Relaxed point defects in Mg2InGaI6 (P21/m)

Each is one defect in a periodic cell, named by the atoms that it adds and removes. Nearby atoms may have rearranged, and its site needn't be the most stable one. Unless it was free, the lattice is the bulk crystal's, which may come from another functional.

Sb in place of one I atom (Ga6I35In6Mg12Sb, charge -2), relaxed in r2SCAN+rVV10:
60
Lattice="10.2618 0 0.0704 0 12.7297 0 0.0262 0 15.9932" pbc="T T T"
I 6.886 1.059 0.153
I 6.878 5.304 0.168
I 6.879 9.554 0.159
Mg 1.586 1.062 0.875
Mg 1.681 5.293 0.882
Mg 1.67 9.561 0.889
I 10.025 3.217 1.776
I 10.045 7.425 1.767
I 10.016 11.643 1.774
In 5.222 11.707 2.845
In 5.255 3.135 2.855
In 5.419 7.438 2.855
I 2.902 5.293 3.437
I 2.727 1.062 3.477
I 2.871 9.562 3.455
I 7.874 5.306 4.55
I 7.907 9.543 4.571
I 8.308 1.068 4.834
Ga 9.93 7.414 5.227
Ga 0.453 11.969 5.836
Ga 0.414 2.918 5.872
I 4.976 3.154 6.302
I 4.858 7.432 6.323
I 4.982 11.693 6.301
Mg 6.762 5.311 7.147
Mg 6.774 9.541 7.156
Mg 6.9 1.056 7.257
Sb 1.556 1.066 7.751
I 1.692 5.38 7.924
I 1.689 9.468 7.925
I 8.478 7.421 8.13
I 8.471 3.284 8.286
I 8.484 11.567 8.287
Mg 3.281 11.807 8.748
Mg 3.286 3.044 8.752
Mg 3.462 7.427 8.899
I 5.327 1.056 9.731
I 5.272 5.288 9.695
I 5.271 9.565 9.701
Ga 0.097 1.064 10.141
Ga 0.178 5.237 10.715
Ga 0.167 9.605 10.712
I 2.265 3.187 11.429
I 2.251 11.663 11.422
I 2.267 7.424 11.478
I 7.46 3.197 12.598
I 7.461 7.429 12.566
I 7.478 11.658 12.586
In 5.078 1.061 13.203
In 5.032 5.295 13.218
In 5.05 9.579 13.213
I 0.266 1.065 14.271
I 0.25 5.31 14.283
I 0.248 9.538 14.284
Mg 8.665 3.169 15.18
Mg 8.624 7.426 15.159
Mg 8.67 11.687 15.174
I 3.414 3.163 15.879
I 3.408 7.433 15.861
I 3.408 11.686 15.881

Sb in place of one I atom (Ga6I35In6Mg12Sb), loosely relaxed in r2SCAN+rVV10:
60
Lattice="10.2618 0 0.0704 0 12.7297 0 0.0262 0 15.9932" pbc="T T T"
I 6.867 1.061 0.195
I 6.878 5.323 0.186
I 6.879 9.533 0.182
Mg 1.566 1.065 0.962
Mg 1.637 5.299 0.954
Mg 1.635 9.561 0.958
I 10.024 7.428 1.83
I 10.005 3.206 1.851
I 10.001 11.655 1.851
In 5.198 3.185 2.789
In 5.19 11.668 2.787
In 5.238 7.431 2.872
I 2.813 5.299 3.541
I 2.802 9.557 3.549
I 2.759 1.064 3.556
I 8.017 5.329 4.689
I 8.051 9.526 4.708
I 8.207 1.064 4.788
Ga 10.162 7.412 5.207
Ga 0.084 3.115 5.575
Ga 0.101 11.751 5.563
I 5.059 3.181 6.268
I 5.064 11.667 6.262
I 4.958 7.433 6.389
Mg 6.822 5.306 7.247
Mg 6.87 1.059 7.28
Mg 6.834 9.546 7.251
Sb 1.721 1.062 7.4
I 1.681 5.344 7.818
I 1.676 9.498 7.816
I 8.537 3.207 8.311
I 8.511 7.42 8.291
I 8.543 11.649 8.308
Mg 3.407 3.168 8.617
Mg 3.406 11.681 8.606
Mg 3.405 7.428 8.863
I 5.261 1.061 9.731
Ga 1.202 1.06 9.817
I 5.216 5.257 9.757
I 5.219 9.598 9.755
Ga 10.123 5.375 10.537
Ga 10.12 9.465 10.542
I 1.978 3.1 11.346
I 1.977 11.746 11.341
I 2.061 7.425 11.358
I 7.486 3.187 12.636
I 7.516 7.431 12.571
I 7.496 11.668 12.634
In 5.151 1.061 13.347
In 5.135 5.319 13.354
In 5.135 9.543 13.354
I 0.282 5.307 14.334
I 0.284 9.544 14.333
I 0.251 1.065 14.358
Mg 8.674 3.187 15.236
Mg 8.679 7.427 15.189
Mg 8.678 11.669 15.234
I 3.396 3.172 15.956
I 3.405 7.432 15.965
I 3.396 11.688 15.956

Sb in place of one I atom (Ga6I35In6Mg12Sb, charge +2), relaxed in r2SCAN+rVV10:
60
Lattice="10.2618 0 0.0704 0 12.7297 0 0.0262 0 15.9932" pbc="T T T"
I 6.854 5.349 0.138
I 6.87 9.548 0.124
I 6.819 1.058 0.16
Mg 1.533 1.08 0.875
Mg 1.607 5.297 0.926
Mg 1.554 9.575 0.936
I 9.976 3.199 1.756
I 9.984 7.395 1.805
I 9.963 11.686 1.802
In 5.238 3.211 2.645
In 5.238 11.677 2.651
In 5.217 7.479 2.768
I 2.861 1.099 3.43
I 2.825 5.291 3.508
I 2.767 9.603 3.517
I 8.328 9.387 4.818
I 8.287 1.045 4.891
Ga 0.854 7.469 4.982
I 8.929 4.912 5.261
Ga 0.229 11.511 5.473
I 5.055 11.587 6.243
I 5.345 3.276 6.265
Ga 9.823 2.679 6.399
I 5.16 7.377 6.359
Sb 1.779 1.389 6.956
Mg 6.749 0.88 7.348
Mg 7.006 9.465 7.268
Mg 6.959 5.4 7.461
I 1.738 9.535 7.602
I 1.729 5.485 7.685
Mg 3.444 3.427 8.387
I 8.552 11.641 8.369
I 8.601 7.417 8.54
I 8.466 2.966 8.739
Mg 3.53 11.367 8.667
Mg 3.375 7.438 8.853
Ga 1.228 1.321 9.488
I 4.939 1.03 9.594
I 5.201 5.258 9.783
I 5.264 9.487 9.783
I 1.701 11.882 10.937
Ga 9.892 5.59 11.076
Ga 9.469 9.552 11.145
I 1.875 3.192 11.184
I 1.964 7.542 11.304
I 7.334 3.189 12.634
I 7.487 7.433 12.567
I 7.421 11.704 12.568
In 5.002 1.062 13.357
In 4.964 5.329 13.406
In 4.985 9.577 13.4
I 0.233 1.068 14.28
I 0.251 5.306 14.263
I 0.246 9.588 14.276
Mg 8.64 3.176 15.174
Mg 8.664 7.434 15.186
Mg 8.646 11.709 15.175
I 3.374 3.204 15.883
I 3.354 11.67 15.928
I 3.352 7.465 15.964

Sb in place of one I atom (Ga6I35In6Mg12Sb, charge +4), relaxed in r2SCAN+rVV10:
60
Lattice="10.2618 0 0.0704 0 12.7297 0 0.0262 0 15.9932" pbc="T T T"
I 6.865 5.259 0.127
I 6.862 9.608 0.124
Mg 1.641 5.313 0.847
Mg 1.654 9.557 0.847
Mg 1.811 1.071 1.264
I 10.061 3.133 1.739
I 10.058 7.443 1.716
I 10.062 11.73 1.732
In 5.309 3.158 2.827
In 5.306 7.42 2.763
In 5.316 11.706 2.823
I 2.863 5.297 3.391
I 2.877 9.562 3.395
I 2.808 1.059 3.799
I 8.118 5.269 4.594
I 8.098 9.571 4.59
I 8.157 1.051 4.662
Ga 0.098 11.621 4.947
Ga 0.098 3.188 4.964
Ga 0.042 7.424 5.005
I 5.1 3.183 6.341
I 4.982 7.41 6.257
I 5.104 11.645 6.342
Mg 6.872 5.409 7.105
Mg 6.861 9.412 7.103
Mg 6.931 1.048 7.198
I 1.844 5.273 7.758
I 1.848 9.547 7.772
I 8.695 7.42 8.073
I 8.73 3.086 8.314
I 8.74 11.757 8.331
Mg 3.757 3.477 8.844
Mg 3.561 7.406 8.795
Mg 3.756 11.346 8.847
I 5.155 1.05 9.646
Sb 0.4 1.058 9.647
I 5.546 5.376 9.744
I 5.549 9.451 9.744
Ga 0.057 5.513 10.366
Ga 0.062 9.321 10.405
I 2.025 3.117 11.138
I 2.015 11.732 11.146
I 2.364 7.416 11.36
Ga 9.102 1.065 11.91
I 7.654 11.663 12.346
I 7.643 3.189 12.351
I 7.302 7.434 12.669
In 4.852 5.381 13.436
In 4.854 9.492 13.445
In 4.727 1.072 13.51
I 0.316 1.067 14.071
I 0.282 5.3 14.242
I 0.29 9.562 14.237
Mg 8.681 3.278 15.181
Mg 8.64 7.432 15.157
Mg 8.686 11.587 15.172
I 3.469 7.432 15.775
I 6.978 1.065 15.939
I 3.396 3.094 15.908
I 3.398 11.779 15.916

Sb in place of one I atom (Ga6I35In6Mg12Sb, charge -1, atomic moments summing to 0.5 μB), relaxed in r2SCAN+rVV10:
60
Lattice="10.2618 0 0.0704 0 12.7297 0 0.0262 0 15.9932" pbc="T T T"
I 6.889 1.059 0.177
I 6.879 5.309 0.184
I 6.881 9.549 0.177
Mg 1.591 1.063 0.915
Mg 1.66 5.296 0.927
Mg 1.651 9.56 0.932
I 10.021 3.204 1.823
I 10.039 7.425 1.816
I 10.012 11.657 1.819
In 5.227 3.159 2.845
In 5.2 11.682 2.843
In 5.335 7.438 2.874
I 2.73 1.063 3.53
I 2.867 5.298 3.497
I 2.829 9.559 3.518
I 7.89 5.314 4.601
I 7.966 9.541 4.638
I 8.257 1.065 4.809
Ga 9.992 7.394 5.259
Ga 0.245 3.012 5.705
Ga 0.264 11.853 5.683
I 4.994 3.153 6.306
I 5.002 11.691 6.305
I 4.901 7.439 6.352
Mg 6.78 5.316 7.194
Mg 6.8 9.539 7.203
Mg 6.865 1.059 7.264
Sb 1.663 1.066 7.525
I 1.699 5.376 7.842
I 1.692 9.472 7.842
I 8.494 7.419 8.198
I 8.516 3.243 8.281
I 8.527 11.618 8.285
Mg 3.324 3.11 8.73
Mg 3.32 11.742 8.721
Mg 3.463 7.428 8.886
I 5.28 1.061 9.73
I 5.261 5.263 9.737
I 5.261 9.59 9.731
Ga 0.453 1.062 9.926
Ga 0.053 9.523 10.549
Ga 0.064 5.324 10.553
I 2.095 3.147 11.332
I 2.089 11.701 11.325
I 2.2 7.426 11.419
I 7.493 3.19 12.613
I 7.485 7.431 12.58
I 7.509 11.667 12.606
In 5.134 1.06 13.299
In 5.098 5.306 13.3
In 5.107 9.563 13.3
I 0.285 1.063 14.304
I 0.282 5.312 14.305
I 0.285 9.538 14.304
Mg 8.689 3.178 15.208
Mg 8.665 7.427 15.186
Mg 8.693 11.676 15.203
I 3.42 3.17 15.936
I 3.418 7.433 15.932
I 3.416 11.683 15.938

Sb in place of one I atom (Ga6I35In6Mg12Sb, charge +1, atomic moments summing to 0.5 μB), loosely relaxed in r2SCAN+rVV10:
60
Lattice="10.2618 0 0.0704 0 12.7297 0 0.0262 0 15.9932" pbc="T T T"
I 6.942 1.092 0.109
I 3.456 3.133 0.15
I 6.959 5.232 0.108
I 6.869 9.516 0.14
Mg 1.669 5.253 0.829
Mg 1.663 9.493 0.777
Mg 1.701 1.008 0.916
I 10.063 7.402 1.694
I 10.016 11.588 1.673
I 10.044 3.187 1.798
In 5.141 11.986 2.447
In 5.52 7.444 2.547
I 3.036 9.509 3.282
I 2.738 5.477 3.585
Sb 2.551 0.396 3.66
In 1.829 2.933 4.373
I 8.242 1.131 4.747
I 8.156 5.328 4.686
I 8.245 9.604 4.724
Ga 0.077 7.585 5.549
Ga 0.305 11.76 5.5
Ga 9.69 3.306 5.626
I 5.04 3.189 6.261
I 5.046 7.507 6.289
I 5.089 11.657 6.307
Mg 6.784 5.433 7.218
Mg 6.965 9.608 7.247
Mg 6.845 0.993 7.254
I 1.808 5.332 7.809
I 1.799 9.589 7.803
I 1.774 1.081 7.858
I 8.623 3.251 8.151
I 8.613 7.438 8.254
I 8.619 11.731 8.329
Mg 3.526 3.22 8.799
Mg 3.531 7.46 8.794
Mg 3.555 11.693 8.806
I 5.373 1.123 9.709
I 5.378 5.318 9.7
I 5.375 9.561 9.709
Ga 0.15 9.576 10.742
Ga 0.163 1.056 10.801
Ga 0.166 5.339 10.793
I 2.291 3.202 11.37
I 2.301 7.44 11.362
I 2.317 11.679 11.38
I 7.632 3.169 12.426
I 7.527 7.376 12.536
I 7.465 11.663 12.562
In 5.101 9.48 13.221
In 5.126 1.15 13.285
In 5.162 5.194 13.31
I 0.335 5.262 14.244
I 0.266 9.52 14.205
I 0.325 1.058 14.275
Mg 8.711 3.165 15.025
Mg 8.675 7.377 15.116
Mg 8.666 11.677 15.106
I 3.437 11.624 15.736
I 3.464 7.335 15.857

Sb in place of one I atom (Ga6I35In6Mg12Sb, charge +3, atomic moments summing to 0.5 μB), loosely relaxed in r2SCAN+rVV10:
60
Lattice="10.2618 0 0.0704 0 12.7297 0 0.0262 0 15.9932" pbc="T T T"
I 6.949 1.033 0.103
I 6.959 5.204 0.095
I 3.427 3.075 0.173
I 6.911 9.478 0.221
Mg 1.568 0.972 0.569
Mg 1.584 5.235 0.882
Mg 1.731 9.481 0.861
I 10.041 3.047 1.722
I 10.051 7.405 1.735
I 10.159 11.672 1.777
In 5.855 3.216 2.469
In 5.536 11.467 2.593
In 5.28 7.322 2.65
I 2.998 9.496 3.397
I 2.513 5.233 3.664
I 8.068 1.081 4.648
I 8.2 5.277 4.644
I 8.094 9.544 4.641
Sb 1.82 2.694 4.971
Ga 9.499 3.167 5.557
Ga 0.151 7.55 5.58
Ga 10.241 11.515 5.584
I 4.893 11.699 6.227
I 5.043 3.22 6.296
I 4.943 7.43 6.272
Mg 6.704 0.964 7.239
Mg 6.792 9.547 7.18
Mg 6.755 5.438 7.257
I 1.685 1.117 7.714
I 1.711 5.329 7.848
I 1.688 9.552 7.773
I 8.585 3.194 8.097
I 8.55 7.437 8.2
I 8.516 11.679 8.177
Mg 3.435 7.44 8.823
Mg 3.458 11.625 8.767
Mg 3.462 3.238 8.852
I 5.263 1.062 9.693
I 5.326 5.307 9.734
I 5.294 9.555 9.673
Ga 0.093 5.354 10.785
Ga 0.023 9.526 10.784
Ga 10.225 1.082 10.91
I 2.163 11.681 11.279
I 2.185 3.164 11.358
I 2.231 7.445 11.392
I 7.565 3.146 12.435
I 7.51 7.376 12.598
I 7.475 11.613 12.586
In 5.102 1.064 13.214
In 5.102 5.219 13.208
In 5.069 9.476 13.232
I 0.268 0.989 14.117
I 0.356 5.225 14.259
I 0.336 9.524 14.268
Mg 8.713 3.134 15.007
Mg 8.783 7.381 15.124
Mg 8.698 11.571 15.145
I 3.461 7.282 15.933
I 3.491 11.669 15.929
